Relaxed crystal structures

RbCuHfTe3 (P21/m), relaxed in HSE06:
{"group": "P2_1/m", "cell": {"a": 9.629, "b": 4.173, "c": 10.538, "beta": 113.63}, "sites": [["Rb", "2e", 0.2674, 0.25, 0.2378], ["Cu", "2e", 0.4161, 0.25, 0.9016], ["Hf", "2e", 0.808, 0.25, 0.3312], ["Te", "2e", 0.3857, 0.25, 0.642], ["Te", "2e", 0.7209, 0.25, 0.0446], ["Te", "2e", 0.9671, 0.25, 0.6399]]}

RbCuHfTe3 (Cmcm), relaxed in HSE06:
{"group": "Cmcm", "cell": {"a": 4.156, "b": 16.506, "c": 10.912}, "sites": [["Rb", "4c", 0, 0.75, 0.25], ["Cu", "4c", 0, 0.4686, 0.25], ["Hf", "4a", 0, 0, 0], ["Te", "4c", 0, 0.0652, 0.25], ["Te", "8f", 0, 0.3817, 0.051]]}

RbCuHfTe3 (Pnma), relaxed in HSE06:
{"group": "Pnma", "cell": {"a": 10.999, "b": 4.148, "c": 16.437}, "sites": [["Rb", "4c", 0.2619, 0.25, 0.0004], ["Cu", "4c", 0.251, 0.25, 0.7175], ["Hf", "4c", 0.0266, 0.25, 0.2502], ["Te", "4c", 0.2651, 0.25, 0.3144], ["Te", "4c", 0.0451, 0.25, 0.6351], ["Te", "4c", 0.4435, 0.25, 0.6283]]}

CuMgInTe3 (Cc), relaxed in HSE06:
{"group": "Cc", "cell": {"a": 7.752, "b": 13.417, "c": 7.762, "beta": 109.67}, "sites": [["Cu", "4a", 0, 0.08, 0], ["Mg", "4a", 0.0093, 0.2455, 0.5062], ["In", "4a", 0.0213, 0.4157, 0.0145], ["Te", "4a", 0.3646, 0.0841, 0.1258], ["Te", "4a", 0.3899, 0.2588, 0.6254], ["Te", "4a", 0.4002, 0.4249, 0.1448]]}
